Relaxed surfaces of Ag2CrO4 (Pnma)

Miller indices refer to the conventional cell with roughly a = 10.2 Å, b = 7.1 Å, c = 5.6 Å. A slab's termination, or an adsorbate's site, needn't be the most stable one. Unless it was free, the lattice is the bulk crystal's, which may come from another functional.

A (010) slab with OH added as an adsorbate (16 Ag, 8 Cr, 1 H and 33 O atoms, net moment 1 μB), relaxed in r2SCAN with the first 43 atoms held:
58
Lattice="5.5074 0 0 0 10.0316 0 0 0 28.2853" pbc="T T F"
O 4.326 6.32 6.341
O 3.051 0.616 6.435
Ag 2.32 5.086 6.908
O 3.338 3.259 6.979
O 1.321 6.892 7.211
Cr 2.755 1.761 7.535
Ag 2.458 8.801 7.507
Cr 5.177 6.922 7.567
O 1.138 1.789 7.833
O 4.743 8.471 7.858
Ag 5.38 3.704 7.968
O 3.569 1.38 8.934
O 4.86 5.973 8.926
Ag 0.02 0.104 9.25
Ag 3.054 4.889 9.644
O 1.941 8.914 9.853
O 1.095 3.951 9.955
Ag 2.976 1.344 11.078
O 0.595 1.546 11.101
Ag 0.041 6.437 11.086
O 4.316 8.543 11.085
Cr 0.354 3.189 11.235
O 4.255 3.555 11.222
O 2.387 6.601 11.194
Cr 2.694 8.246 11.158
O 2.084 8.923 12.543
O 1.044 3.744 12.628
Ag 0.083 9.956 12.784
Ag 2.836 5.091 13.001
O 3.797 1.272 13.158
O 4.838 6.124 13.242
O 1.501 1.461 14.564
Cr 3.108 1.827 14.55
Cr 5.448 6.801 14.628
O 5.141 8.447 14.591
O 3.349 3.47 14.684
Ag 0.223 3.672 14.708
O 1.562 6.504 14.7
Ag 2.795 8.61 14.699
O 3.848 1.065 15.83
O 4.695 6.134 15.932
Ag 0.301 0.126 16.141
Ag 2.774 4.912 16.535
O 0.834 3.637 16.824
O 2.143 8.993 16.875
Ag 2.63 1.393 17.762
O 3.883 3.301 17.863
O 1.796 6.507 17.853
Cr 5.491 3.152 18.17
Cr 2.299 8.012 18.213
Ag 5.08 6.035 18.365
O 0.409 1.535 18.477
O 3.894 7.912 18.73
Ag 5.038 9.73 19.345
O 0.346 4.147 19.39
O 1.355 8.642 19.412
O 3.329 0.72 19.801
H 2.671 0.067 20.085

A (010) slab (16 Ag, 8 Cr and 32 O atoms), relaxed in r2SCAN with the first 43 atoms held:
56
Lattice="5.5074 0 0 0 10.0316 0 0 0 28.2853" pbc="T T F"
O 4.326 6.32 6.341
O 3.051 0.616 6.435
Ag 2.32 5.086 6.908
O 3.338 3.259 6.979
O 1.321 6.892 7.211
Cr 2.755 1.761 7.535
Ag 2.458 8.801 7.507
Cr 5.177 6.922 7.567
O 1.138 1.789 7.833
O 4.743 8.471 7.858
Ag 5.38 3.704 7.968
O 3.569 1.38 8.934
O 4.86 5.973 8.926
Ag 0.02 0.104 9.25
Ag 3.054 4.889 9.644
O 1.941 8.914 9.853
O 1.095 3.951 9.955
Ag 2.976 1.344 11.078
O 0.595 1.546 11.101
Ag 0.041 6.437 11.086
O 4.316 8.543 11.085
Cr 0.354 3.189 11.235
O 4.255 3.555 11.222
O 2.387 6.601 11.194
Cr 2.694 8.246 11.158
O 2.084 8.923 12.543
O 1.044 3.744 12.628
Ag 0.083 9.956 12.784
Ag 2.836 5.091 13.001
O 3.797 1.272 13.158
O 4.838 6.124 13.242
O 1.501 1.461 14.564
Cr 3.108 1.827 14.55
Cr 5.448 6.801 14.628
O 5.141 8.447 14.591
O 3.349 3.47 14.684
Ag 0.223 3.672 14.708
O 1.562 6.504 14.7
Ag 2.795 8.61 14.699
O 3.848 1.065 15.83
O 4.695 6.134 15.932
Ag 0.301 0.126 16.141
Ag 2.774 4.912 16.535
O 0.816 3.634 16.851
O 2.106 9.073 16.858
Ag 2.627 1.309 17.819
O 1.992 6.577 17.93
O 3.893 3.226 17.954
Cr 2.426 8.127 18.218
Cr 0.003 3.253 18.25
Ag 5.214 6.244 18.274
O 4.077 8.155 18.572
O 0.586 1.756 18.807
Ag 5.073 9.963 18.877
O 0.299 4.399 19.349
O 1.577 8.732 19.444

A (010) slab (16 Ag, 8 Cr and 32 O atoms), relaxed in HSE06+D4 with the first 43 atoms held:
56
Lattice="5.5074 0 0 0 10.0316 0 0 0 28.2853" pbc="T T F"
O 4.326 6.32 6.341
O 3.051 0.616 6.435
Ag 2.32 5.086 6.908
O 3.338 3.259 6.979
O 1.321 6.892 7.211
Cr 2.755 1.761 7.535
Ag 2.458 8.801 7.507
Cr 5.177 6.922 7.567
O 1.138 1.789 7.833
O 4.743 8.471 7.858
Ag 5.38 3.704 7.968
O 3.569 1.38 8.934
O 4.86 5.973 8.926
Ag 0.02 0.104 9.25
Ag 3.054 4.889 9.644
O 1.941 8.914 9.853
O 1.095 3.951 9.955
Ag 2.976 1.344 11.078
O 0.595 1.546 11.101
Ag 0.041 6.437 11.086
O 4.316 8.543 11.085
Cr 0.354 3.189 11.235
O 4.255 3.555 11.222
O 2.387 6.601 11.194
Cr 2.694 8.246 11.158
O 2.084 8.923 12.543
O 1.044 3.744 12.628
Ag 0.083 9.956 12.784
Ag 2.836 5.091 13.001
O 3.797 1.272 13.158
O 4.838 6.124 13.242
O 1.501 1.461 14.564
Cr 3.108 1.827 14.55
Cr 5.448 6.801 14.628
O 5.141 8.447 14.591
O 3.349 3.47 14.684
Ag 0.223 3.672 14.708
O 1.562 6.504 14.7
Ag 2.795 8.61 14.699
O 3.848 1.065 15.83
O 4.695 6.134 15.932
Ag 0.301 0.126 16.141
Ag 2.774 4.912 16.535
O 0.812 3.613 16.87
O 2.103 9.089 16.889
Ag 2.623 1.368 17.821
O 2.014 6.626 17.933
O 3.939 3.255 18.007
Cr 2.45 8.149 18.218
Cr 0.03 3.263 18.27
Ag 5.224 6.267 18.321
O 4.089 8.188 18.527
O 0.586 1.78 18.827
Ag 5.094 9.975 18.947
O 0.364 4.392 19.346
O 1.648 8.729 19.46

A (010) slab with OH added as an adsorbate (16 Ag, 8 Cr, 1 H and 33 O atoms, net moment 1 μB), relaxed in HSE06+D4 with the first 43 atoms held:
58
Lattice="5.5074 0 0 0 10.0316 0 0 0 28.2853" pbc="T T F"
O 4.326 6.32 6.341
O 3.051 0.616 6.435
Ag 2.32 5.086 6.908
O 3.338 3.259 6.979
O 1.321 6.892 7.211
Cr 2.755 1.761 7.535
Ag 2.458 8.801 7.507
Cr 5.177 6.922 7.567
O 1.138 1.789 7.833
O 4.743 8.471 7.858
Ag 5.38 3.704 7.968
O 3.569 1.38 8.934
O 4.86 5.973 8.926
Ag 0.02 0.104 9.25
Ag 3.054 4.889 9.644
O 1.941 8.914 9.853
O 1.095 3.951 9.955
Ag 2.976 1.344 11.078
O 0.595 1.546 11.101
Ag 0.041 6.437 11.086
O 4.316 8.543 11.085
Cr 0.354 3.189 11.235
O 4.255 3.555 11.222
O 2.387 6.601 11.194
Cr 2.694 8.246 11.158
O 2.084 8.923 12.543
O 1.044 3.744 12.628
Ag 0.083 9.956 12.784
Ag 2.836 5.091 13.001
O 3.797 1.272 13.158
O 4.838 6.124 13.242
O 1.501 1.461 14.564
Cr 3.108 1.827 14.55
Cr 5.448 6.801 14.628
O 5.141 8.447 14.591
O 3.349 3.47 14.684
Ag 0.223 3.672 14.708
O 1.562 6.504 14.7
Ag 2.795 8.61 14.699
O 3.848 1.065 15.83
O 4.695 6.134 15.932
Ag 0.301 0.126 16.141
Ag 2.774 4.912 16.535
O 0.839 3.621 16.843
O 2.177 8.955 16.916
Ag 2.652 1.44 17.814
O 3.95 3.372 17.943
O 1.805 6.54 17.919
Cr 0.026 3.121 18.176
Cr 2.321 8.022 18.247
O 0.37 1.486 18.399
Ag 5.084 5.991 18.405
O 3.899 7.926 18.757
O 0.48 4.017 19.41
O 1.398 8.682 19.424
Ag 5.052 9.727 19.383
O 3.373 0.702 19.861
H 2.712 0.037 20.102
